Relaxed structures from a DFT study of WI2 adsorbed on W(110)

They can include metastable forms and reference structures, such as a clean host or a free molecule. Learned potentials proposed many of the starting structures, and made any amorphous part.

A slab (I2W65), relaxed in rev-vdW-DF2 with the first 32 atoms held:
67
Lattice="10.9878 0 0 -3.6626 10.3594 0 0 0 22.5" pbc="T T F"
W 0 0 6
W 2.747 0 6
W 5.494 0 6
W 8.241 0 6
W -0.916 2.59 6
W 1.831 2.59 6
W 4.578 2.59 6
W 7.325 2.59 6
W -1.831 5.18 6
W 0.916 5.18 6
W 3.663 5.18 6
W 6.41 5.18 6
W -2.747 7.769 6
W 0 7.769 6
W 2.747 7.769 6
W 5.494 7.769 6
W 0.916 1.295 8.243
W 3.663 1.295 8.243
W 6.41 1.295 8.243
W 9.156 1.295 8.243
W 0 3.885 8.243
W 2.747 3.885 8.243
W 5.494 3.885 8.243
W 8.241 3.885 8.243
W -0.916 6.475 8.243
W 1.831 6.475 8.243
W 4.578 6.475 8.243
W 7.325 6.475 8.243
W -1.831 9.064 8.243
W 0.916 9.064 8.243
W 3.663 9.064 8.243
W 6.41 9.064 8.243
W 0.01 0.003 10.488
W 2.769 0.024 10.456
W 5.506 0.005 10.487
W -0.913 2.587 10.489
W 1.829 2.595 10.485
W 4.582 2.594 10.497
W 7.33 2.584 10.493
W 0.909 5.187 10.492
W 3.642 5.182 10.485
W 6.388 5.169 10.473
W 9.136 5.171 10.483
W 0 7.783 10.494
W 2.744 7.767 10.503
W 5.498 7.762 10.493
W 8.238 7.757 10.488
W 4.59 10.35 10.494
W 3.651 1.295 12.634
W 5.495 3.874 12.636
W 3.661 9.094 12.643
W 0.909 1.322 12.669
W 6.415 1.299 12.66
W 9.161 1.276 12.66
W 0.001 3.858 12.652
W 2.74 3.883 12.657
W 8.242 3.858 12.657
W -0.926 6.431 12.729
W 1.853 6.444 12.697
W 7.346 6.428 12.708
W 4.568 6.484 12.684
W -1.835 9.125 12.66
W 0.914 9.088 12.692
W 6.43 9.082 12.723
W -2.316 7.598 14.58
I 0.558 7.477 15.13
I 5.896 7.461 15.144

A slab (I2W65), relaxed in rev-vdW-DF2 with the first 32 atoms held:
67
Lattice="10.9878 0 0 -3.6626 10.3594 0 0 0 22.5" pbc="T T F"
W 0 0 6
W 2.747 0 6
W 5.494 0 6
W 8.241 0 6
W -0.916 2.59 6
W 1.831 2.59 6
W 4.578 2.59 6
W 7.325 2.59 6
W -1.831 5.18 6
W 0.916 5.18 6
W 3.663 5.18 6
W 6.41 5.18 6
W -2.747 7.769 6
W 0 7.769 6
W 2.747 7.769 6
W 5.494 7.769 6
W 0.916 1.295 8.243
W 3.663 1.295 8.243
W 6.41 1.295 8.243
W 9.156 1.295 8.243
W 0 3.885 8.243
W 2.747 3.885 8.243
W 5.494 3.885 8.243
W 8.241 3.885 8.243
W -0.916 6.475 8.243
W 1.831 6.475 8.243
W 4.578 6.475 8.243
W 7.325 6.475 8.243
W -1.831 9.064 8.243
W 0.916 9.064 8.243
W 3.663 9.064 8.243
W 6.41 9.064 8.243
W 2.748 0.005 10.503
W 5.484 0.019 10.485
W 1.818 2.586 10.494
W 4.569 2.594 10.492
W 7.319 2.591 10.485
W 10.057 2.562 10.456
W 0.926 5.187 10.488
W 3.664 5.202 10.483
W 6.413 5.179 10.489
W 9.157 5.17 10.488
W -2.734 7.763 10.494
W 0.008 7.768 10.493
W 2.749 7.793 10.473
W 5.501 7.767 10.493
W 7.325 10.348 10.487
W 4.575 10.356 10.497
W 9.152 1.307 12.634
W -1.86 9.059 12.643
W 3.674 9.069 12.636
W 0.892 1.291 12.692
W 3.697 1.286 12.697
W 6.408 1.303 12.657
W -0.06 3.869 12.66
W 2.783 3.91 12.729
W 5.519 3.893 12.651
W 8.213 3.882 12.668
W -0.927 6.452 12.723
W 1.883 6.473 12.709
W 4.604 6.484 12.658
W 7.345 6.477 12.66
W 0.903 9.073 12.684
W 6.408 9.059 12.661
W 1.222 4.832 14.579
I 2.29 2.164 15.13
I 0.429 7.495 15.14

A slab (I2W65), relaxed in rev-vdW-DF2 with the first 32 atoms held:
67
Lattice="10.9878 0 0 -3.6626 10.3594 0 0 0 22.5" pbc="T T F"
W 0 0 6
W 2.747 0 6
W 5.494 0 6
W 8.241 0 6
W -0.916 2.59 6
W 1.831 2.59 6
W 4.578 2.59 6
W 7.325 2.59 6
W -1.831 5.18 6
W 0.916 5.18 6
W 3.663 5.18 6
W 6.41 5.18 6
W -2.747 7.769 6
W 0 7.769 6
W 2.747 7.769 6
W 5.494 7.769 6
W 0.916 1.295 8.243
W 3.663 1.295 8.243
W 6.41 1.295 8.243
W 9.156 1.295 8.243
W 0 3.885 8.243
W 2.747 3.885 8.243
W 5.494 3.885 8.243
W 8.241 3.885 8.243
W -0.916 6.475 8.243
W 1.831 6.475 8.243
W 4.578 6.475 8.243
W 7.325 6.475 8.243
W -1.831 9.064 8.243
W 0.916 9.064 8.243
W 3.663 9.064 8.243
W 6.41 9.064 8.243
W 2.757 0.002 10.484
W 5.514 0.019 10.454
W 1.822 2.596 10.501
W 4.568 2.6 10.493
W 7.322 2.59 10.494
W 10.068 2.577 10.477
W 9.151 5.146 10.454
W 0.911 5.177 10.51
W 3.648 5.189 10.508
W 6.402 5.183 10.489
W -2.744 7.763 10.492
W -0.001 7.774 10.477
W 2.747 7.784 10.488
W 5.492 7.772 10.494
W -3.651 10.35 10.497
W 4.587 10.355 10.492
W 0.913 1.292 12.648
W 3.656 1.322 12.64
W 6.411 1.29 12.63
W 9.159 1.294 12.648
W 8.251 3.888 12.632
W 7.287 6.46 12.641
W -0.025 3.878 12.698
W 2.808 3.862 12.703
W 5.494 3.893 12.663
W -0.957 6.47 12.654
W 4.57 6.474 12.665
W 0.922 9.078 12.667
W 3.676 9.051 12.664
W 6.393 9.067 12.67
W 1.827 6.511 12.774
W -1.84 9.076 12.794
W -0.163 7.891 14.52
I 1.489 4.667 15.043
I -2.374 9.322 15.601

A slab (I2W65), relaxed in rev-vdW-DF2 with the first 32 atoms held:
67
Lattice="10.9878 0 0 -3.6626 10.3594 0 0 0 22.5" pbc="T T F"
W 0 0 6
W 2.747 0 6
W 5.494 0 6
W 8.241 0 6
W -0.916 2.59 6
W 1.831 2.59 6
W 4.578 2.59 6
W 7.325 2.59 6
W -1.831 5.18 6
W 0.916 5.18 6
W 3.663 5.18 6
W 6.41 5.18 6
W -2.747 7.769 6
W 0 7.769 6
W 2.747 7.769 6
W 5.494 7.769 6
W 0.916 1.295 8.243
W 3.663 1.295 8.243
W 6.41 1.295 8.243
W 9.156 1.295 8.243
W 0 3.885 8.243
W 2.747 3.885 8.243
W 5.494 3.885 8.243
W 8.241 3.885 8.243
W -0.916 6.475 8.243
W 1.831 6.475 8.243
W 4.578 6.475 8.243
W 7.325 6.475 8.243
W -1.831 9.064 8.243
W 0.916 9.064 8.243
W 3.663 9.064 8.243
W 6.41 9.064 8.243
W 2.739 0.002 10.493
W 5.481 0.007 10.494
W 8.233 0.003 10.493
W 1.821 2.584 10.488
W 4.578 2.6 10.488
W 7.322 2.591 10.489
W 10.07 2.568 10.483
W -1.823 5.176 10.492
W 0.928 5.185 10.494
W 3.677 5.208 10.456
W 6.415 5.179 10.485
W -2.738 7.751 10.485
W -0.002 7.765 10.503
W 2.747 7.782 10.487
W 5.496 7.774 10.498
W 7.323 10.335 10.473
W 4.582 6.464 12.634
W 0.943 9.073 12.643
W 6.399 9.062 12.636
W 0.865 1.3 12.708
W 3.674 1.32 12.723
W 6.39 1.294 12.66
W 9.13 1.288 12.658
W -0.038 3.861 12.729
W 2.805 3.901 12.661
W 5.521 3.888 12.669
W 8.215 3.877 12.651
W -0.952 6.484 12.697
W 1.854 6.481 12.692
W 7.326 6.468 12.658
W -1.819 9.058 12.685
W 3.664 9.071 12.66
W 1.525 2.939 14.581
I 2.323 0.277 15.144
I 0.453 5.608 15.13

A slab (I2W65), relaxed in rev-vdW-DF2 with the first 32 atoms held:
67
Lattice="10.9878 0 0 -3.6626 10.3594 0 0 0 22.5" pbc="T T F"
W 0 0 6
W 2.747 0 6
W 5.494 0 6
W 8.241 0 6
W -0.916 2.59 6
W 1.831 2.59 6
W 4.578 2.59 6
W 7.325 2.59 6
W -1.831 5.18 6
W 0.916 5.18 6
W 3.663 5.18 6
W 6.41 5.18 6
W -2.747 7.769 6
W 0 7.769 6
W 2.747 7.769 6
W 5.494 7.769 6
W 0.916 1.295 8.243
W 3.663 1.295 8.243
W 6.41 1.295 8.243
W 9.156 1.295 8.243
W 0 3.885 8.243
W 2.747 3.885 8.243
W 5.494 3.885 8.243
W 8.241 3.885 8.243
W -0.916 6.475 8.243
W 1.831 6.475 8.243
W 4.578 6.475 8.243
W 7.325 6.475 8.243
W -1.831 9.064 8.243
W 0.916 9.064 8.243
W 3.663 9.064 8.243
W 6.41 9.064 8.243
W 0.013 0.019 10.455
W 1.831 2.59 10.496
W 4.584 2.586 10.493
W 7.325 2.59 10.49
W 10.066 2.594 10.493
W 0.91 5.184 10.493
W 3.649 5.161 10.455
W 6.399 5.182 10.492
W 9.147 5.186 10.494
W 0 7.77 10.49
W 2.752 7.761 10.492
W 5.493 7.77 10.485
W 8.235 7.779 10.492
W -0.911 10.355 10.493
W 1.84 10.353 10.494
W 4.588 10.358 10.492
W 0.915 1.296 12.639
W 2.745 3.884 12.639
W 3.664 1.294 12.662
W 6.407 1.294 12.657
W 9.158 1.316 12.651
W -0.003 3.886 12.663
W 5.49 3.864 12.651
W 8.241 3.886 12.657
W -0.917 6.474 12.657
W 1.812 6.465 12.651
W 4.569 6.463 12.688
W 7.339 6.464 12.748
W -1.814 9.075 12.651
W 0.915 9.066 12.657
W 3.646 9.076 12.748
W 6.417 9.077 12.688
W 5.492 7.77 14.628
I 7.56 6.308 15.62
I 3.424 9.233 15.62

A slab (I2W65), relaxed in rev-vdW-DF2 with the first 32 atoms held:
67
Lattice="10.9878 0 0 -3.6626 10.3594 0 0 0 22.5" pbc="T T F"
W 0 0 6
W 2.747 0 6
W 5.494 0 6
W 8.241 0 6
W -0.916 2.59 6
W 1.831 2.59 6
W 4.578 2.59 6
W 7.325 2.59 6
W -1.831 5.18 6
W 0.916 5.18 6
W 3.663 5.18 6
W 6.41 5.18 6
W -2.747 7.769 6
W 0 7.769 6
W 2.747 7.769 6
W 5.494 7.769 6
W 0.916 1.295 8.243
W 3.663 1.295 8.243
W 6.41 1.295 8.243
W 9.156 1.295 8.243
W 0 3.885 8.243
W 2.747 3.885 8.243
W 5.494 3.885 8.243
W 8.241 3.885 8.243
W -0.916 6.475 8.243
W 1.831 6.475 8.243
W 4.578 6.475 8.243
W 7.325 6.475 8.243
W -1.831 9.064 8.243
W 0.916 9.064 8.243
W 3.663 9.064 8.243
W 6.41 9.064 8.243
W 2.759 0.007 10.482
W 5.514 0.027 10.454
W 1.824 2.595 10.502
W 4.569 2.602 10.491
W 7.323 2.587 10.492
W 10.068 2.578 10.476
W 9.134 5.147 10.455
W 0.912 5.176 10.509
W 3.645 5.191 10.508
W 6.399 5.172 10.477
W 0.004 7.775 10.47
W 2.749 7.783 10.483
W 5.5 7.765 10.503
W 8.238 7.764 10.508
W -3.647 10.347 10.508
W 4.593 10.354 10.492
W 6.407 1.291 12.626
W 8.248 3.895 12.629
W -0.938 6.444 12.626
W 0.921 1.283 12.654
W 3.637 1.308 12.655
W 9.165 1.296 12.652
W -0.025 3.866 12.698
W 2.803 3.856 12.701
W 5.492 3.893 12.651
W 7.314 6.444 12.697
W 4.563 6.476 12.654
W 3.684 9.045 12.656
W 0.931 9.084 12.657
W 6.364 9.107 12.702
W 1.827 6.518 12.803
W -1.793 9.079 12.804
W -0.026 7.787 14.479
I 1.482 4.652 15.065
I 7.56 8.118 15.072
